Relaxed structures from a DFT study of these cases:
- an inhibitor layer of benzoic acid (bound by PhCOOH → C7H5O2* + ½ H2) on bare Cu(111)
- a full inhibitor layer of benzoic acid (bound by PhCOOH → C7H5O2* + ½ H2) on bare Cu(111)

They can include metastable forms and reference structures, such as a clean host or a free molecule. Learned potentials proposed many of the starting structures, and made any amorphous part.

A slab (C49Cu108H35O14), relaxed in r2SCAN+rVV10 with the first 54 atoms held:
206
Lattice="13.0813 0 0 -6.5407 11.3288 0 0 0 27.5" pbc="T T F"
Cu 2.907 0 6
Cu 7.267 0 6
Cu 11.628 0 6
Cu 0.727 1.259 6
Cu 5.087 1.259 6
Cu 9.448 1.259 6
Cu -1.454 2.518 6
Cu 2.907 2.518 6
Cu 7.267 2.518 6
Cu 0.727 3.776 6
Cu 5.087 3.776 6
Cu 9.448 3.776 6
Cu -1.454 5.035 6
Cu 2.907 5.035 6
Cu 7.267 5.035 6
Cu -3.634 6.294 6
Cu 0.727 6.294 6
Cu 5.087 6.294 6
Cu -1.454 7.553 6
Cu 2.907 7.553 6
Cu 7.267 7.553 6
Cu -3.634 8.811 6
Cu 0.727 8.811 6
Cu 5.087 8.811 6
Cu -5.814 10.07 6
Cu -1.453 10.07 6
Cu 2.907 10.07 6
Cu 1.454 0 8.055
Cu 5.814 0 8.055
Cu 10.174 0 8.055
Cu -0.727 1.259 8.055
Cu 3.634 1.259 8.055
Cu 7.994 1.259 8.055
Cu 1.454 2.518 8.055
Cu 5.814 2.518 8.055
Cu 10.174 2.518 8.055
Cu -0.727 3.776 8.055
Cu 3.634 3.776 8.055
Cu 7.994 3.776 8.055
Cu -2.907 5.035 8.055
Cu 1.454 5.035 8.055
Cu 5.814 5.035 8.055
Cu -0.727 6.294 8.055
Cu 3.634 6.294 8.055
Cu 7.994 6.294 8.055
Cu -2.907 7.553 8.055
Cu 1.454 7.553 8.055
Cu 5.814 7.553 8.055
Cu -5.087 8.811 8.055
Cu -0.727 8.811 8.055
Cu 3.634 8.811 8.055
Cu -2.907 10.07 8.055
Cu 1.454 10.07 8.055
Cu 5.814 10.07 8.055
Cu 2.167 1.218 10.105
Cu 6.548 1.239 10.107
Cu 10.891 1.259 10.104
Cu -0.023 2.492 10.131
Cu 4.356 2.507 10.086
Cu 8.699 2.512 10.067
Cu 6.517 3.745 10.113
Cu -2.166 3.769 10.106
Cu 2.174 3.756 10.066
Cu -0.014 5.021 10.08
Cu 4.376 5.027 10.113
Cu 8.72 5.037 10.084
Cu 2.183 6.277 10.061
Cu 6.527 6.3 10.12
Cu 4.388 7.531 10.134
Cu 8.723 7.524 10.099
Cu -0.013 7.551 10.099
Cu -2.211 8.79 10.114
Cu 2.174 8.799 10.102
Cu 6.536 8.818 10.14
Cu 4.356 10.038 10.086
Cu -4.375 10.053 10.128
Cu -2.194 11.284 10.116
Cu 2.149 11.31 10.105
Cu 6.508 11.318 10.105
Cu -2.179 6.276 10.153
Cu -0.004 10.057 10.154
Cu 9.442 3.761 12.049
Cu 5.067 1.227 12.055
Cu 9.388 1.281 12.052
Cu 2.871 2.497 12.075
Cu 0.756 3.753 12.097
Cu 2.874 5.009 12.073
Cu 7.265 5.021 12.065
Cu 0.767 6.263 12.068
Cu -1.458 7.538 12.137
Cu 2.927 7.482 12.077
Cu 7.254 7.541 12.125
Cu -3.699 8.774 12.139
Cu 2.873 10.055 12.088
Cu 7.217 10.123 12.147
Cu 5.011 11.326 12.099
Cu 0.683 1.275 12.153
Cu 7.278 2.537 12.15
Cu 11.584 2.514 12.215
Cu 5.05 3.717 12.158
Cu -1.387 5.025 12.174
Cu 9.461 6.213 12.179
Cu 0.799 8.752 12.159
Cu 5.078 8.76 12.191
Cu -1.472 10.013 12.166
Cu -3.595 11.315 12.185
Cu 0.679 11.328 12.238
Cu 5.103 6.232 12.261
O 3.858 10.885 13.78
O 0.62 0.04 13.881
O 8.234 8.203 13.88
O -1.477 8.751 13.892
O 7.467 2.49 14.103
O 4.625 3.757 14.08
O -1.024 4.86 14.115
O 0.743 8.574 14.134
O 2.838 0.011 14.189
O 6.854 0.331 14.194
O 11.292 2.745 14.189
O 5.236 5.915 14.246
O 9.261 6.235 14.175
O 4.916 8.955 14.19
C 1.668 0.122 14.627
C 8.627 7.223 14.618
C -0.417 8.619 14.611
C 4.243 9.939 14.572
C 7.047 1.467 14.721
C -1.419 3.827 14.732
C 4.8 4.832 14.731
H 9.512 0.656 15.711
H 12.424 0.718 15.842
H 2.974 3.238 15.87
H 7.119 9.062 15.868
H -2.662 9.04 15.999
C 3.832 10.052 15.985
C 1.448 0.367 16.071
C 8.3 7.285 16.061
C -0.592 8.506 16.073
C 6.769 1.638 16.173
H 7.499 3.654 16.222
C -1.442 3.907 16.217
C 4.408 4.804 16.166
H 0.272 5.193 16.321
H 9.898 2.676 16.395
H 1.467 8.016 16.427
H -0.559 10.996 16.406
C 3.175 11.2 16.427
C 0.162 0.632 16.546
H 9.405 5.51 16.531
H 4.58 8.119 16.501
H 3.519 0.132 16.57
C 3.418 3.916 16.589
C 7.524 8.333 16.558
C -1.837 8.765 16.644
H 5.801 6.324 16.748
C 7.079 2.843 16.806
C 6.206 0.597 16.907
C 10.643 3.246 16.934
C -0.488 4.669 16.889
C 8.79 6.307 16.928
C 0.501 8.192 16.885
C 4.098 9.012 16.874
C 2.524 0.306 16.959
C 5.011 5.663 17.083
C 2.808 11.319 17.758
C -0.051 0.795 17.908
C 3.006 3.918 17.914
C 7.261 8.415 17.919
C -1.995 8.702 18.02
H 8.827 0.876 18.097
C 6.838 2.995 18.164
H 2.218 3.245 18.229
C 3.73 9.135 18.205
C 2.305 0.468 18.318
C 5.955 0.755 18.262
H 12.032 0.997 18.272
C 10.591 3.361 18.316
C -0.514 4.74 18.275
C 8.514 6.384 18.284
C 0.334 8.119 18.258
H 6.668 9.237 18.299
C 4.623 5.634 18.415
H -2.964 8.911 18.457
H 7.068 3.937 18.644
C 3.091 10.289 18.649
C 1.018 0.702 18.794
C 3.611 4.774 18.829
H 0.245 5.312 18.794
C 7.756 7.441 18.782
C -0.912 8.368 18.827
H -1.016 11.262 18.822
C 6.272 1.953 18.893
H 9.794 2.875 18.867
H 1.182 7.87 18.886
H 3.93 8.322 18.893
H 3.143 0.425 19.004
C -1.519 4.097 18.989
H 8.914 5.632 18.954
H 5.124 6.276 19.13
H 2.795 10.38 19.689
H 7.557 7.512 19.846
H 0.848 0.825 19.858
H 3.301 4.761 19.868
H -1.037 8.309 19.902
H 6.074 2.08 19.952
H -1.549 4.173 20.07
